Relaxed structures: I41/amd Sn(110) on P21/c HfO2(111)

8 cells of Sn(110) on 2 of HfO2(111), with [1-10] along [10-1]; the film is strained by −2.8% and −4.8% in the plane and +3.6% along its normal. The learned potential PET-MAD placed the film on the substrate, for up to three pairs of terminations. DFT then relaxed up to 6 Å on each side of the interface, with the rest of the substrate held and the rest of the film rigid, and the same atoms of each slab alone.

The interface (Hf56O112Sn48), relaxed in r2SCAN+rVV10:
216
Lattice="4.1785 6.7073 0 -10.3369 6.7073 0 0 0 46.08" pbc="T T F"
O -1.208 1.411 7.046
O -4.287 8.119 7.046
O -7.187 8.807 7.305
O 0.071 8.807 7.305
O -9.269 6.27 7.357
O -2.011 6.27 7.357
O -5.791 5.434 7.561
O 1.466 5.434 7.561
Hf -3.947 6.417 7.987
Hf 3.311 6.417 7.987
Hf -7.518 6.838 8.055
Hf -0.26 6.838 8.055
Hf -2.227 2.633 8.236
Hf -5.306 9.34 8.236
Hf 1.735 3.395 8.318
Hf -1.344 10.102 8.318
O -3.614 4.27 8.642
O -6.693 10.977 8.642
O -0.323 3.401 8.691
O -3.402 10.108 8.691
O -5.611 7.574 9.169
O 1.647 7.574 9.169
O -8.548 8.248 9.296
O -1.29 8.248 9.296
O -7.802 5.865 9.825
O -0.544 5.865 9.825
O -3.444 6.518 10.023
O 3.813 6.518 10.023
O -5.599 4.09 10.246
O 1.659 4.09 10.246
O -2.209 3.1 10.443
O -5.288 9.808 10.443
Hf -0.353 4.079 10.761
Hf -3.432 10.786 10.761
Hf -3.705 4.56 10.882
Hf -6.784 11.267 10.882
Hf -8.84 7.256 11.039
Hf -1.582 7.256 11.039
Hf -4.972 7.726 11.156
Hf 2.285 7.726 11.156
O -0.002 1.998 11.48
O -3.081 8.706 11.48
O -6.954 7.676 11.673
O 0.303 7.676 11.673
O -1.891 5.281 11.883
O -4.97 11.988 11.883
O -4.714 5.975 12.139
O 2.544 5.975 12.139
O -4.198 3.529 12.594
O -7.277 10.236 12.594
O 0.246 4.245 12.853
O -2.833 10.952 12.853
O -1.958 1.898 13.082
O -5.037 8.605 13.082
O -8.906 7.53 13.262
O -1.648 7.53 13.262
Hf -7.008 8.498 13.624
Hf 0.25 8.498 13.624
Hf -0.057 2.284 13.708
Hf -3.136 8.991 13.708
Hf -5.163 4.954 13.856
Hf 2.095 4.954 13.856
Hf -1.292 5.447 13.941
Hf -4.371 12.154 13.941
O -6.651 6.415 14.303
O 0.607 6.415 14.303
O -3.262 5.34 14.482
O -6.341 12.047 14.482
O 1.792 2.992 14.712
O -1.288 9.7 14.712
O -1.022 3.709 14.971
O -4.101 10.416 14.971
O -0.514 1.234 15.404
O -3.594 7.941 15.404
O -6.407 8.658 15.663
O 0.851 8.658 15.663
O -8.611 6.31 15.893
O -1.353 6.31 15.893
O -5.223 5.235 16.072
O 2.035 5.235 16.072
Hf -3.324 6.203 16.434
Hf -6.403 12.91 16.434
Hf -6.71 6.696 16.519
Hf 0.547 6.696 16.519
Hf -1.479 2.659 16.667
Hf -4.559 9.367 16.667
Hf -7.945 9.86 16.752
Hf -0.687 9.86 16.752
O -2.967 4.12 17.113
O -6.046 10.828 17.113
O 0.421 3.045 17.293
O -2.658 9.753 17.293
O -4.862 7.405 17.522
O 2.396 7.405 17.522
O -7.675 8.122 17.781
O -0.418 8.122 17.781
O -7.168 5.646 18.215
O 0.09 5.646 18.215
O -2.724 6.363 18.474
O -5.803 13.07 18.474
O -4.928 4.016 18.703
O 2.33 4.015 18.703
O -1.539 2.941 18.883
O -4.618 9.648 18.883
Hf 0.359 3.908 19.245
Hf -2.72 10.616 19.245
Hf -3.027 4.401 19.329
Hf -6.106 11.109 19.329
Hf -8.133 7.072 19.478
Hf -0.875 7.072 19.478
Hf -1.182 0.858 19.562
Hf -4.261 7.565 19.562
O 0.716 1.826 19.924
O -2.363 8.533 19.924
O -6.232 7.458 20.104
O 1.026 7.458 20.104
O -1.178 5.11 20.333
O -4.258 11.818 20.333
O -3.992 5.827 20.592
O 3.266 5.827 20.592
O -3.465 3.375 21.042
O -6.548 10.083 21.042
O 0.961 4.083 21.293
O -2.12 10.786 21.293
O -1.241 1.678 21.521
O -4.323 8.381 21.522
O -8.187 7.361 21.706
O -0.928 7.361 21.707
Hf -6.301 8.33 22.035
Hf 0.959 8.331 22.042
Hf 0.642 2.105 22.141
Hf -2.44 8.815 22.149
Hf -4.465 4.806 22.289
Hf 2.789 4.816 22.294
Hf -7.85 5.271 22.423
Hf -0.581 5.285 22.418
O -5.975 6.235 22.759
O 1.292 6.251 22.764
O -2.574 5.266 22.943
O -5.666 11.978 22.938
O -7.825 9.562 23.136
O -0.572 9.559 23.136
O -0.395 3.502 23.346
O -3.481 10.203 23.355
O 0.347 1.105 23.874
O -2.733 7.805 23.875
O -2.65 1.765 24.058
O -5.744 8.435 24.057
O -4.549 5.082 24.524
O -7.87 5.999 24.506
O -0.601 6.002 24.498
O 2.691 5.085 24.559
Hf -2.644 6.006 24.902
Hf -5.741 12.703 24.91
Hf -5.953 6.632 24.968
Hf 1.293 6.674 25.003
Hf -0.679 2.534 25.124
Hf -4.232 2.998 25.139
Hf -7.3 9.686 25.126
Hf -3.772 9.223 25.155
O -2.347 3.919 25.542
O -5.441 10.598 25.455
O 1.116 3.08 25.737
O -1.972 9.784 25.725
O -4.11 7.256 25.834
O 3.147 7.31 25.839
O -6.983 7.986 26.225
O 0.247 8.019 26.211
Sn -1.068 7.269 27.891
Sn -7.662 7.162 28.103
Sn -5.752 11.784 28.056
Sn -2.265 4.114 28.247
Sn -5.14 5.309 28.205
Sn 1.548 5.683 28.344
Sn 0.158 2.182 28.442
Sn -3.941 9.394 28.428
Sn -0.039 9.293 30.053
Sn -3.698 6.926 30.265
Sn 2.51 7.65 30.349
Sn -6.225 8.781 30.267
Sn -2.612 10.973 30.43
Sn 1.552 3.654 30.51
Sn -1.036 5.32 30.619
Sn -5.266 12.683 30.769
Sn -6.06 6.474 32.397
Sn -3.593 4.588 32.54
Sn -2.793 8.867 32.549
Sn -0.986 2.923 32.614
Sn 2.401 5.569 32.575
Sn -0.186 7.31 32.564
Sn -8.755 8.029 32.679
Sn -5.361 10.455 32.657
Sn -0.217 0.181 34.73
Sn -2.801 1.858 34.73
Sn -5.385 3.534 34.73
Sn 0.58 4.373 34.73
Sn -7.969 5.211 34.73
Sn -2.004 6.05 34.73
Sn -4.588 7.727 34.73
Sn -7.172 9.403 34.73
Sn 0.177 2.28 36.899
Sn -2.407 3.957 36.899
Sn -4.991 5.634 36.899
Sn 0.974 6.472 36.899
Sn -7.575 7.311 36.899
Sn -1.61 8.149 36.899
Sn -4.194 9.826 36.899
Sn -6.778 11.503 36.899
Sn -1.509 1.016 38.996
Sn -4.094 2.693 38.996
Sn 1.872 3.532 38.996
Sn -6.678 4.37 38.996
Sn -0.712 5.209 38.996
Sn -9.262 6.047 38.996
Sn -3.297 6.885 38.996
Sn -5.881 8.562 38.996

The strained slab of I41/amd Sn(110) alone (Sn48), relaxed in r2SCAN+rVV10:
48
Lattice="4.1785 6.7073 0 -10.3369 6.7073 0 0 0 24" pbc="T T F"
Sn 0.415 1.837 6.684
Sn -2.169 3.515 6.685
Sn -4.753 5.192 6.685
Sn 1.212 6.03 6.685
Sn -7.338 6.868 6.685
Sn -1.372 7.707 6.685
Sn -3.956 9.384 6.685
Sn -6.541 11.06 6.685
Sn 1.622 3.598 8.702
Sn -0.962 5.275 8.703
Sn -3.546 6.952 8.703
Sn 2.418 7.791 8.702
Sn -6.13 8.629 8.702
Sn -0.166 9.469 8.702
Sn -2.75 11.145 8.702
Sn -5.335 12.821 8.702
Sn -0.89 2.924 10.958
Sn -3.474 4.601 10.959
Sn 2.492 5.438 10.958
Sn -6.058 6.277 10.959
Sn -0.092 7.115 10.959
Sn -8.642 7.954 10.959
Sn -2.676 8.792 10.959
Sn -5.26 10.468 10.959
Sn -0.268 0.29 13.049
Sn -2.852 1.967 13.049
Sn -5.437 3.644 13.049
Sn 0.529 4.482 13.049
Sn -8.021 5.321 13.049
Sn -2.055 6.159 13.049
Sn -4.64 7.836 13.049
Sn -7.224 9.513 13.049
Sn 0.126 2.39 15.219
Sn -2.459 4.067 15.219
Sn -5.043 5.743 15.219
Sn 0.923 6.582 15.219
Sn -7.627 7.42 15.219
Sn -1.662 8.259 15.219
Sn -4.246 9.936 15.219
Sn -6.83 11.612 15.219
Sn -1.561 1.126 17.315
Sn -4.145 2.803 17.315
Sn 1.82 3.641 17.315
Sn -6.73 4.48 17.315
Sn -0.764 5.318 17.315
Sn -9.314 6.157 17.315
Sn -3.348 6.995 17.315
Sn -5.933 8.672 17.315
